Relaxed structures from a DFT study of N on O's site in amorphous InGaZnO4

They can include metastable forms and reference structures, such as a clean host or a free molecule. Learned potentials proposed many of the starting structures, and made any amorphous part.

A periodic cell (Ga24In24NO95Zn24, charge +1), relaxed in r2SCAN:
168
Lattice="12.9211 0 0 0 12.9211 0 0 0 12.9211" pbc="T T T"
O 10.74 6.818 0.01
O 3.623 12.299 0.03
Zn 11.932 5.21 0.155
Ga 8.907 6.816 0.186
O 9.099 11.495 0.24
O 8.352 3.671 0.282
In 3.727 4.677 0.468
O 2.898 6.734 0.454
Ga 9.999 0.087 0.628
O 6.01 7.844 0.557
Ga 4.178 8.156 0.733
O 1.269 11.275 0.829
O 5.826 4.843 1.127
O 11.456 9.733 1.107
O 6.46 1.481 1.172
In 7.373 9.656 1.244
O 3.473 2.46 1.289
O 0.549 2.549 1.397
O 9.615 1.638 1.511
In 12.164 7.844 1.504
Ga 12.534 11.123 1.52
Ga 7.939 2.465 1.641
O 0.031 5.897 1.586
O 3.71 9.662 1.637
O 11.497 12.669 1.643
O 8.171 6.499 1.88
In 11.495 2.629 2.033
Ga 6.27 6.456 1.99
In 2.996 11.556 1.988
Ga 2.002 3.161 2.293
Zn 1.741 6.512 2.321
Zn 4.908 1.499 2.359
O 2.855 4.831 2.394
O 4.569 7.228 2.559
O 1.01 8.425 2.589
O 10.837 4.398 2.829
O 8.762 9.837 2.899
O 6.104 9.982 2.85
O 3.728 0.149 3.12
Zn 9.458 5.679 3.09
O 10.819 7.294 3.187
O 8.113 2.988 3.367
O 12.68 11.025 3.376
Zn 12.237 5.439 3.644
In 4.234 9.126 3.638
O 4.966 2.809 3.752
Zn 4.013 5.921 3.93
Ga 9.885 8.709 3.868
Ga 0.957 9.723 3.877
In 11.273 12.527 3.895
O 11.561 1.725 3.966
O 6.291 5.912 3.965
O 2.606 10.621 3.96
O 9.15 0.175 4.05
O 1.859 2.704 4.058
O 1.036 6.038 4.201
Ga 7.252 9.687 4.238
Zn 9.586 2.113 4.322
In 6.6 3.873 4.391
O 8.259 8.215 4.788
Ga 3.513 2.976 4.86
O 8.805 5.388 4.981
In 2.913 12.688 4.996
O 3.384 7.593 5.052
O 0.883 0.174 5.201
Ga 7.495 6.667 5.243
O 10.778 9.631 5.194
Ga 7.827 12.752 5.222
In 0.2 2.385 5.339
O 5.494 9.393 5.328
O 3.865 4.693 5.414
Ga 1.607 7.207 5.422
O 6.069 0.181 5.47
O 11.989 4.322 5.477
O 0.77 8.86 5.545
O 7.707 10.891 5.575
O 11.164 12.306 5.969
O 3.561 1.566 6.056
O 9.487 2.625 6.186
O 6.438 3.482 6.386
In 10.08 4.575 6.472
Zn 4.727 7.956 6.54
In 9.646 10.959 6.486
In 5.571 11.162 6.616
O 3.499 11.595 6.657
Ga 12.813 12.593 6.691
O 6.544 6.922 6.816
In 12.084 9.057 6.833
O 1.584 3.537 6.947
In 5.673 1.618 6.996
Zn 0.109 4.893 7.021
O 8.55 12.811 7.001
O 1.304 6.441 7.134
O 12.907 1.427 7.274
In 3.053 5.059 7.263
Zn 6.761 5.041 7.47
Ga 9.044 1.565 7.57
O 10.151 8.241 7.553
O 0.276 10.994 7.573
Zn 2.349 1.901 7.716
Zn 2.204 10.73 7.705
O 8.733 5.455 7.893
O 3.974 6.803 7.94
O 5.513 9.633 8.069
N 10.311 9.703 8.052
O 11.509 4.367 8.161
O 5.753 12.617 8.2
Zn 6.655 8.138 8.427
O 4.316 2.048 8.528
O 7.515 1.974 8.579
Zn 12.012 2.4 8.611
Ga 9.29 7.003 8.734
Zn 1.71 7.675 8.713
O 2.756 9.277 8.768
O 10.304 1.498 8.88
O 12.788 8.406 8.884
O 2.092 0.409 8.999
O 6.117 4.815 9.233
Zn 7.323 0.071 9.264
O 3.152 4.413 9.284
In 4.154 0.134 9.516
O 8.172 8.248 9.576
Ga 4.38 9.517 9.577
In 12.331 10.354 9.578
Zn 7.86 3.665 9.685
Zn 9.271 9.872 9.707
In 4.448 6.227 9.916
O 10.491 6.422 9.928
O 11.929 12.454 9.866
Ga 11.228 4.675 10.014
O 8.915 11.859 9.957
In 4.844 3.308 10.116
Ga 10.271 0.237 10.187
O 12.735 3.169 10.235
O 5.435 8.063 10.209
Ga 0.79 12.917 10.246
O 2.25 6.653 10.39
O 9.653 3.776 10.527
In 1.443 4.595 10.487
O 1.11 11.104 10.53
O 4.104 11.145 10.459
O 10.854 9.557 10.915
In 11.778 7.592 11.006
O 12.563 5.547 11.149
O 6.537 12.868 11.106
O 4.335 1.526 11.208
O 6.705 3.115 11.263
O 4.806 4.975 11.601
Zn 6.875 8.068 11.6
Zn 7.896 11.622 11.694
O 0.964 0.894 11.816
O 9.969 1.028 11.851
O 7.689 6.149 11.875
Ga 1.991 7.563 11.976
O 3.32 8.887 11.958
In 2.382 10.719 12.041
Ga 9.699 2.921 12.15
Zn 5.218 11.609 12.063
Zn 6.182 1.483 12.195
Zn 0.162 2.626 12.243
O 2.135 3.629 12.181
O 0.35 8.217 12.315
O 6.571 10.321 12.328
Ga 6.76 4.644 12.403
In 2.795 1.431 12.573
O 8.593 8.626 12.75
Zn 10.12 9.849 12.711
O 11.348 3.363 12.885

A periodic cell (Ga24In24NO95Zn24, charge +1), relaxed in HSE06:
168
Lattice="12.9211 0 0 0 12.9211 0 0 0 12.9211" pbc="T T T"
O 10.72 6.821 0.013
O 3.607 12.291 0.026
Zn 11.922 5.217 0.159
Ga 8.889 6.826 0.197
O 9.133 11.513 0.226
O 8.343 3.645 0.272
In 3.713 4.687 0.457
O 2.899 6.739 0.452
Ga 10.022 0.1 0.62
O 5.995 7.845 0.57
Ga 4.167 8.158 0.753
O 1.274 11.265 0.84
O 5.804 4.851 1.108
O 11.474 9.729 1.088
O 6.461 1.481 1.181
O 3.457 2.442 1.281
In 7.354 9.641 1.26
O 0.538 2.56 1.402
O 9.628 1.638 1.516
In 12.155 7.849 1.519
Ga 12.538 11.117 1.527
Ga 7.948 2.451 1.644
O 0.014 5.916 1.587
O 11.504 12.661 1.643
O 3.719 9.657 1.668
O 8.156 6.484 1.879
In 11.496 2.643 2.035
Ga 6.259 6.444 1.994
In 2.998 11.543 1.988
Ga 2.002 3.153 2.286
Zn 1.727 6.51 2.314
Zn 4.898 1.496 2.363
O 2.845 4.823 2.373
O 4.576 7.224 2.576
O 0.992 8.432 2.589
O 10.843 4.402 2.82
O 8.751 9.825 2.9
O 6.105 9.965 2.866
O 3.732 0.123 3.121
Zn 9.459 5.678 3.093
O 10.807 7.303 3.179
O 8.102 2.982 3.369
O 12.669 11.027 3.38
Zn 12.237 5.447 3.646
In 4.238 9.128 3.655
O 4.948 2.81 3.755
Zn 4.009 5.91 3.935
Ga 9.87 8.704 3.874
Ga 0.954 9.728 3.873
In 11.265 12.54 3.872
O 11.563 1.727 3.958
O 6.301 5.878 3.967
O 2.602 10.617 3.956
O 9.15 0.177 4.055
O 1.853 2.715 4.056
O 1.04 6.05 4.198
Zn 9.582 2.112 4.333
Ga 7.251 9.685 4.25
In 6.586 3.846 4.392
O 8.243 8.201 4.776
Ga 3.5 2.976 4.868
O 8.83 5.394 4.985
O 3.385 7.594 5.05
In 2.92 12.687 4.99
O 0.907 0.191 5.204
Ga 7.502 6.647 5.238
O 10.771 9.604 5.203
Ga 7.842 12.739 5.235
In 0.199 2.383 5.328
O 5.487 9.408 5.34
O 3.852 4.687 5.426
Ga 1.61 7.212 5.421
O 6.091 0.173 5.502
O 11.988 4.315 5.476
O 0.769 8.86 5.535
O 7.726 10.884 5.578
O 11.182 12.276 5.929
O 3.572 1.562 6.052
O 9.489 2.626 6.2
O 6.441 3.471 6.383
In 10.085 4.569 6.471
Zn 4.735 7.935 6.527
In 9.664 10.952 6.477
In 5.567 11.169 6.625
O 3.505 11.591 6.636
Ga 12.813 12.601 6.667
O 6.548 6.914 6.804
In 12.099 9.082 6.825
O 1.594 3.532 6.944
In 5.672 1.618 7.003
Zn 0.117 4.883 7.009
O 8.585 12.801 6.995
O 1.317 6.436 7.125
O 12.875 1.433 7.246
In 3.046 5.059 7.268
Zn 6.775 5.037 7.476
Ga 9.057 1.552 7.576
O 10.183 8.28 7.572
O 0.28 11.017 7.564
Zn 2.367 1.903 7.714
Zn 2.203 10.723 7.681
O 8.755 5.487 7.863
O 3.995 6.78 7.939
N 10.323 9.712 8.043
O 5.553 9.657 8.082
O 11.511 4.373 8.154
O 5.74 12.626 8.21
Zn 6.663 8.138 8.421
O 4.326 2.053 8.532
O 7.532 1.958 8.581
Zn 12.01 2.408 8.603
Ga 9.316 7.02 8.718
Zn 1.709 7.686 8.713
O 2.787 9.272 8.73
O 12.805 8.442 8.832
O 10.312 1.485 8.887
O 2.095 0.417 9.009
O 6.114 4.801 9.231
Zn 7.309 0.069 9.284
O 3.135 4.417 9.287
In 4.148 0.144 9.521
O 8.188 8.249 9.55
Ga 4.395 9.531 9.554
In 12.325 10.346 9.572
Zn 7.85 3.635 9.704
Zn 9.277 9.882 9.696
In 4.445 6.229 9.91
O 10.518 6.431 9.906
O 11.929 12.438 9.884
Ga 11.235 4.68 10.006
O 8.908 11.865 9.977
In 4.826 3.319 10.116
Ga 10.274 0.229 10.193
O 12.748 3.187 10.224
O 5.422 8.066 10.209
Ga 0.791 12.904 10.245
O 2.25 6.661 10.393
O 4.101 11.149 10.446
O 9.657 3.784 10.528
In 1.442 4.607 10.501
O 1.103 11.094 10.531
O 10.859 9.543 10.911
In 11.748 7.582 11.049
O 6.528 12.873 11.127
O 4.322 1.533 11.202
O 12.558 5.546 11.153
O 6.678 3.125 11.269
O 4.782 4.981 11.588
Zn 6.849 8.063 11.619
Zn 7.889 11.64 11.725
O 0.976 0.896 11.804
O 9.984 1.039 11.85
O 7.676 6.151 11.891
Ga 1.991 7.57 11.978
O 3.296 8.906 11.994
In 2.368 10.73 12.042
Ga 9.709 2.928 12.147
Zn 5.208 11.601 12.053
Zn 6.17 1.494 12.203
Zn 0.163 2.625 12.237
O 2.133 3.636 12.182
O 0.342 8.195 12.307
Ga 6.754 4.644 12.406
O 6.572 10.338 12.366
In 2.794 1.426 12.566
Zn 10.116 9.85 12.714
O 8.579 8.632 12.768
O 11.349 3.366 12.887

A periodic cell (Ga24In24NO95Zn24, net moment 1 μB), relaxed in r2SCAN:
168
Lattice="12.9211 0 0 0 12.9211 0 0 0 12.9211" pbc="T T T"
O 10.711 6.822 0.001
Zn 11.927 5.234 0.128
O 3.603 12.307 0.061
Ga 8.883 6.836 0.184
O 9.066 11.482 0.239
O 8.326 3.674 0.29
In 3.713 4.692 0.483
O 2.851 6.742 0.493
Ga 9.988 0.074 0.611
O 5.951 7.878 0.638
Ga 4.113 8.166 0.807
O 1.233 11.246 0.836
O 5.808 4.861 1.125
O 11.397 9.715 1.078
O 6.447 1.482 1.156
O 3.469 2.461 1.319
In 7.376 9.745 1.27
O 0.54 2.576 1.425
O 9.617 1.643 1.474
In 12.12 7.831 1.498
Ga 12.493 11.078 1.517
Ga 7.933 2.449 1.641
O 12.903 5.874 1.621
O 11.488 12.652 1.618
O 3.648 9.688 1.676
O 8.136 6.505 1.876
In 11.48 2.674 2.04
Ga 6.23 6.465 2.015
In 2.911 11.569 2.03
Ga 2.003 3.169 2.317
Zn 1.695 6.52 2.339
Zn 4.903 1.498 2.372
O 2.841 4.844 2.409
O 4.506 7.264 2.601
O 0.933 8.434 2.629
O 10.783 4.387 2.919
O 8.726 9.906 2.91
O 6.06 10.043 2.861
O 3.738 0.123 3.142
Zn 9.415 5.688 3.097
O 10.749 7.298 3.16
O 8.104 2.93 3.37
O 12.595 10.989 3.379
Zn 12.233 5.416 3.683
In 4.178 9.164 3.678
O 4.979 2.809 3.765
Ga 9.797 8.699 3.829
O 6.207 5.896 3.937
In 11.295 12.583 3.856
O 9.169 0.206 4.046
O 11.581 1.758 3.954
Zn 3.955 5.94 3.953
Ga 0.849 9.698 3.963
O 2.511 10.612 4.013
O 1.885 2.717 4.081
O 1.036 6.053 4.217
Ga 7.2 9.724 4.253
Zn 9.618 2.162 4.355
In 6.634 3.876 4.388
O 8.149 8.183 4.681
Ga 3.538 2.992 4.886
O 8.658 5.314 4.965
In 2.921 12.704 5.024
O 3.327 7.646 5.102
O 0.898 0.208 5.164
Ga 7.412 6.654 5.205
O 10.614 9.53 5.237
Ga 7.841 12.769 5.209
O 5.479 9.411 5.339
In 0.219 2.417 5.36
O 3.855 4.718 5.437
O 6.078 0.172 5.468
O 12.035 4.317 5.487
Ga 1.548 7.235 5.46
O 0.565 8.806 5.614
O 7.726 10.9 5.601
O 11.235 12.341 5.916
O 3.567 1.578 6.082
O 9.547 2.712 6.194
O 6.386 3.457 6.365
In 9.719 11.039 6.447
In 10.115 4.716 6.456
Zn 4.704 7.983 6.573
In 5.611 11.179 6.632
O 3.547 11.603 6.663
Ga 12.87 12.61 6.681
O 6.517 6.891 6.802
In 11.737 8.567 6.825
In 5.678 1.605 7.002
O 1.588 3.561 6.968
O 10.563 6.842 6.987
O 8.592 12.87 6.961
Zn 0.079 4.912 7.076
O 1.284 6.451 7.166
O 0.037 1.441 7.284
In 3.035 5.085 7.282
Zn 6.682 5.006 7.447
Ga 9.071 1.633 7.55
Zn 2.269 10.726 7.723
O 0.431 11.161 7.671
Zn 2.35 1.941 7.766
O 3.929 6.848 7.965
N 10.708 10.084 8.03
O 8.615 5.137 8.066
O 5.537 9.622 8.06
O 11.528 4.307 8.213
O 5.783 12.621 8.222
Zn 6.742 8.156 8.38
O 4.348 2.053 8.545
Ga 9.456 6.764 8.497
O 7.536 2.001 8.563
Zn 12.036 2.384 8.635
Zn 1.711 7.688 8.738
O 2.788 9.28 8.815
O 10.326 1.468 8.859
O 8.544 8.339 8.891
O 12.768 8.327 9.001
O 2.132 0.51 9.114
O 6.001 4.892 9.205
Zn 7.352 0.133 9.277
O 3.13 4.408 9.292
Zn 9.432 9.921 9.549
In 12.412 10.382 9.487
In 4.186 0.158 9.551
Zn 7.95 3.779 9.587
Ga 4.433 9.535 9.582
In 4.455 6.264 9.923
O 8.909 11.848 9.945
Ga 11.234 4.658 10.041
O 10.427 6.389 9.969
O 11.954 12.472 9.963
In 4.856 3.342 10.108
Ga 10.281 0.227 10.179
O 5.556 8.09 10.188
Ga 0.806 0.011 10.299
O 12.769 3.128 10.287
O 2.272 6.654 10.42
In 1.446 4.582 10.502
O 1.144 11.113 10.549
O 4.146 11.154 10.476
O 9.689 3.745 10.565
In 11.788 7.605 10.934
O 10.858 9.565 10.87
O 12.569 5.549 11.144
O 6.55 12.893 11.116
O 4.369 1.565 11.238
O 6.746 3.174 11.199
O 4.797 5.003 11.618
Zn 7.889 11.597 11.659
O 9.941 1.012 11.845
Zn 6.741 8.1 11.759
O 0.975 0.878 11.894
O 7.637 6.2 11.883
Ga 1.972 7.565 11.993
O 3.325 8.876 11.989
In 2.399 10.72 12.062
Zn 5.216 11.672 12.103
Zn 6.229 1.548 12.166
Ga 9.688 2.904 12.179
O 2.148 3.641 12.21
Zn 0.158 2.613 12.275
O 0.319 8.177 12.342
Ga 6.745 4.664 12.391
O 6.537 10.343 12.351
In 2.813 1.454 12.582
Zn 10.098 9.837 12.638
O 8.537 8.645 12.75
O 11.338 3.377 12.909

A periodic cell (Ga24In24NO95Zn24, net moment 1 μB), relaxed in HSE06:
168
Lattice="12.9211 0 0 0 12.9211 0 0 0 12.9211" pbc="T T T"
O 10.697 6.831 0
Zn 11.916 5.25 0.121
O 3.595 12.296 0.058
Ga 8.874 6.846 0.19
O 9.099 11.498 0.224
O 8.318 3.648 0.277
In 3.704 4.702 0.472
O 2.857 6.747 0.494
Ga 10.008 0.084 0.608
O 5.94 7.88 0.647
Ga 4.106 8.168 0.826
O 1.24 11.246 0.853
O 5.789 4.869 1.103
O 11.419 9.715 1.066
O 6.45 1.487 1.16
O 3.454 2.439 1.316
In 7.353 9.73 1.28
O 0.53 2.586 1.43
O 9.63 1.644 1.482
In 12.107 7.834 1.502
Ga 12.499 11.076 1.528
Ga 7.942 2.438 1.642
O 12.884 5.888 1.622
O 11.495 12.646 1.621
O 3.644 9.676 1.71
O 8.124 6.486 1.87
In 11.481 2.687 2.041
Ga 6.224 6.452 2.015
In 2.918 11.554 2.035
Ga 2.003 3.16 2.311
Zn 1.677 6.517 2.332
Zn 4.895 1.492 2.374
O 2.833 4.837 2.388
O 4.519 7.257 2.617
O 0.908 8.435 2.634
O 10.788 4.388 2.915
O 8.707 9.903 2.904
O 6.052 10.036 2.868
O 3.739 0.099 3.147
Zn 9.417 5.689 3.103
O 10.728 7.312 3.143
O 8.096 2.933 3.369
O 12.586 10.993 3.386
Zn 12.237 5.415 3.684
In 4.176 9.162 3.694
O 4.958 2.807 3.768
Ga 9.77 8.696 3.822
In 11.292 12.598 3.84
O 11.587 1.76 3.946
O 6.217 5.859 3.935
Zn 3.949 5.928 3.955
Ga 0.841 9.7 3.96
O 2.502 10.603 4.013
O 9.173 0.21 4.056
O 1.877 2.727 4.08
O 1.041 6.06 4.217
Ga 7.188 9.727 4.256
Zn 9.618 2.166 4.363
In 6.616 3.848 4.386
O 8.116 8.171 4.649
Ga 3.522 2.992 4.895
O 8.682 5.328 4.978
In 2.923 12.704 5.022
O 3.324 7.649 5.1
O 0.918 0.219 5.178
Ga 7.411 6.637 5.196
O 10.583 9.499 5.243
Ga 7.852 12.762 5.218
O 5.47 9.427 5.344
In 0.216 2.415 5.356
O 3.84 4.713 5.449
O 6.098 0.172 5.496
O 12.031 4.309 5.487
Ga 1.548 7.238 5.46
O 0.549 8.799 5.608
O 7.734 10.897 5.597
O 11.255 12.304 5.883
O 3.575 1.576 6.081
O 9.551 2.714 6.206
O 6.388 3.449 6.36
In 9.73 11.034 6.424
In 10.118 4.713 6.466
Zn 4.706 7.971 6.566
In 5.606 11.187 6.636
O 3.552 11.598 6.641
Ga 12.867 12.616 6.673
O 6.521 6.888 6.789
In 11.729 8.563 6.811
In 5.678 1.607 7.007
O 1.593 3.556 6.967
O 10.585 6.84 7.001
O 8.625 12.858 6.952
Zn 0.083 4.905 7.065
O 1.289 6.452 7.162
O 0.004 1.448 7.263
In 3.024 5.087 7.289
Zn 6.689 5.003 7.45
Ga 9.086 1.618 7.552
Zn 2.264 10.738 7.711
O 0.43 11.188 7.688
Zn 2.368 1.944 7.764
O 3.936 6.83 7.962
N 10.713 10.083 8.01
O 8.623 5.141 8.069
O 5.568 9.638 8.061
O 11.532 4.314 8.213
O 5.772 12.628 8.226
Zn 6.759 8.162 8.367
Ga 9.469 6.763 8.501
O 7.553 1.988 8.557
O 4.361 2.057 8.55
Zn 12.032 2.394 8.633
Zn 1.712 7.697 8.745
O 2.81 9.28 8.78
O 10.332 1.457 8.867
O 8.559 8.336 8.88
O 12.772 8.342 9.007
O 2.14 0.51 9.114
O 5.982 4.89 9.196
Zn 7.344 0.129 9.286
O 3.113 4.407 9.293
In 12.417 10.381 9.49
In 4.187 0.169 9.554
Zn 7.961 3.762 9.588
Ga 4.444 9.547 9.558
Zn 9.442 9.926 9.554
In 4.456 6.267 9.914
Ga 11.245 4.663 10.039
O 10.445 6.393 9.967
O 8.911 11.855 9.956
O 11.959 12.462 9.979
In 4.845 3.354 10.107
Ga 10.289 0.221 10.188
O 5.539 8.095 10.187
Ga 0.814 0.003 10.294
O 12.784 3.143 10.282
O 2.281 6.662 10.427
In 1.452 4.589 10.517
O 4.149 11.158 10.458
O 9.703 3.749 10.567
O 1.146 11.109 10.555
In 11.793 7.609 10.93
O 10.868 9.562 10.867
O 12.576 5.551 11.139
O 6.548 12.9 11.128
O 4.362 1.572 11.232
O 6.73 3.188 11.191
O 4.779 5.008 11.606
Zn 7.889 11.619 11.684
O 9.959 1.022 11.847
Zn 6.724 8.096 11.767
O 0.995 0.884 11.879
O 7.629 6.203 11.894
Ga 1.976 7.571 11.998
O 3.302 8.898 12.026
In 2.386 10.732 12.072
Zn 5.211 11.664 12.085
Zn 6.227 1.563 12.166
Ga 9.7 2.91 12.177
O 2.153 3.647 12.214
Zn 0.162 2.612 12.273
O 0.315 8.153 12.336
Ga 6.741 4.666 12.386
O 6.543 10.357 12.377
In 2.819 1.449 12.576
Zn 10.1 9.836 12.645
O 8.527 8.651 12.767
O 11.341 3.383 12.912

A periodic cell (Ga24In24NO95Zn24, charge -1), relaxed in r2SCAN:
168
Lattice="12.9211 0 0 0 12.9211 0 0 0 12.9211" pbc="T T T"
O 10.709 6.81 0.018
Zn 11.938 5.242 0.123
O 3.586 12.305 0.055
Ga 8.886 6.834 0.194
O 9.038 11.482 0.231
O 8.327 3.671 0.291
In 3.721 4.696 0.488
O 2.859 6.745 0.5
Ga 9.974 0.066 0.596
O 5.948 7.877 0.632
Ga 4.114 8.179 0.81
O 1.216 11.233 0.822
O 6.447 1.482 1.147
O 5.813 4.861 1.13
O 11.365 9.708 1.109
O 3.476 2.463 1.319
In 7.371 9.756 1.27
O 0.549 2.563 1.427
O 9.62 1.647 1.456
In 12.111 7.824 1.498
Ga 12.481 11.064 1.516
Ga 7.933 2.444 1.639
O 12.902 5.861 1.639
O 11.473 12.638 1.604
O 3.663 9.694 1.698
O 8.134 6.5 1.882
In 11.486 2.679 2.038
Ga 6.229 6.47 2.015
In 2.883 11.557 2.024
Ga 2.008 3.173 2.313
Zn 1.692 6.529 2.348
Zn 4.904 1.492 2.37
O 2.842 4.85 2.408
O 4.508 7.271 2.609
O 0.92 8.437 2.637
O 10.778 4.383 2.932
O 8.723 9.919 2.905
O 6.068 10.048 2.879
O 3.74 0.109 3.124
Zn 9.421 5.699 3.106
O 10.747 7.304 3.172
O 8.101 2.923 3.366
O 12.612 11.008 3.376
Zn 12.24 5.41 3.686
In 4.182 9.172 3.693
O 4.983 2.806 3.762
Ga 9.809 8.727 3.827
In 11.268 12.574 3.838
O 11.585 1.756 3.937
O 6.21 5.898 3.933
O 9.161 0.215 4.016
Zn 3.945 5.951 3.956
Ga 0.826 9.691 3.985
O 2.496 10.605 4.02
O 1.895 2.739 4.079
O 1.043 6.052 4.226
Zn 9.625 2.167 4.346
Ga 7.222 9.73 4.262
In 6.637 3.881 4.385
O 8.16 8.178 4.67
Ga 3.546 2.998 4.89
O 8.652 5.301 4.964
In 2.947 12.697 5.02
O 0.935 0.243 5.145
O 3.304 7.654 5.105
Ga 7.419 6.653 5.2
O 10.612 9.595 5.208
Ga 7.861 12.75 5.199
In 0.225 2.416 5.346
O 3.876 4.724 5.437
O 5.491 9.385 5.351
O 6.096 0.165 5.455
O 12.046 4.317 5.489
Ga 1.521 7.243 5.479
O 0.505 8.788 5.621
O 7.747 10.895 5.621
O 11.253 12.418 5.895
O 3.583 1.578 6.078
O 9.557 2.723 6.181
O 6.396 3.442 6.358
In 10.121 4.721 6.464
In 9.788 11.094 6.543
Zn 4.699 7.969 6.56
In 5.659 11.166 6.636
O 3.602 11.593 6.638
Ga 12.898 12.63 6.651
O 6.515 6.862 6.789
In 11.623 8.578 6.843
O 8.598 12.898 6.945
In 5.687 1.59 6.991
O 1.62 3.564 6.954
O 10.464 6.826 7.001
Zn 0.099 4.893 7.082
O 1.293 6.444 7.181
O 0.068 1.459 7.281
In 3.049 5.095 7.284
Ga 9.067 1.657 7.54
Zn 6.683 4.981 7.456
O 0.522 11.23 7.647
Zn 2.321 10.744 7.722
Zn 2.357 1.939 7.764
O 3.942 6.853 7.963
O 8.608 5.061 8.098
O 5.582 9.637 8.09
N 10.68 10.046 8.055
O 11.545 4.298 8.212
O 5.797 12.623 8.218
Zn 6.692 8.099 8.388
O 4.369 2.06 8.541
O 7.533 1.997 8.563
Zn 12.038 2.367 8.638
Ga 9.404 6.706 8.556
Zn 1.7 7.715 8.747
O 2.823 9.278 8.789
O 10.31 1.495 8.858
O 12.793 8.338 9.044
O 2.168 0.533 9.139
O 8.396 8.141 9.13
O 5.968 4.92 9.199
Zn 7.379 0.111 9.262
O 3.125 4.413 9.297
In 12.334 10.441 9.365
Zn 9.447 9.733 9.487
In 4.222 0.174 9.567
Zn 7.989 3.737 9.596
Ga 4.447 9.547 9.585
In 4.435 6.273 9.937
O 8.906 11.854 9.926
O 11.962 12.544 9.932
O 10.475 6.369 9.967
In 4.867 3.353 10.1
Ga 11.268 4.648 10.05
Ga 10.267 0.224 10.161
O 5.503 8.092 10.23
Ga 0.815 0.006 10.282
O 12.772 3.135 10.29
O 2.278 6.668 10.435
In 1.454 4.591 10.513
O 1.094 11.099 10.514
O 4.131 11.162 10.477
O 9.717 3.744 10.585
In 11.814 7.638 10.911
O 10.853 9.562 10.892
O 6.528 12.881 11.104
O 4.38 1.588 11.246
O 6.763 3.177 11.186
O 12.595 5.557 11.16
O 4.802 4.993 11.625
Zn 7.892 11.562 11.609
Zn 6.765 8.088 11.74
O 9.942 1.01 11.838
O 0.987 0.871 11.887
O 7.644 6.192 11.892
Ga 1.965 7.573 12.012
O 3.295 8.901 12.019
In 2.364 10.742 12.021
Zn 5.207 11.665 12.112
Zn 6.244 1.542 12.151
Ga 9.7 2.896 12.192
O 2.149 3.643 12.219
Zn 0.163 2.602 12.271
O 6.532 10.343 12.347
Ga 6.75 4.661 12.392
O 0.309 8.153 12.386
In 2.818 1.458 12.579
Zn 10.093 9.84 12.631
O 8.53 8.641 12.767
O 11.352 3.377 12.915
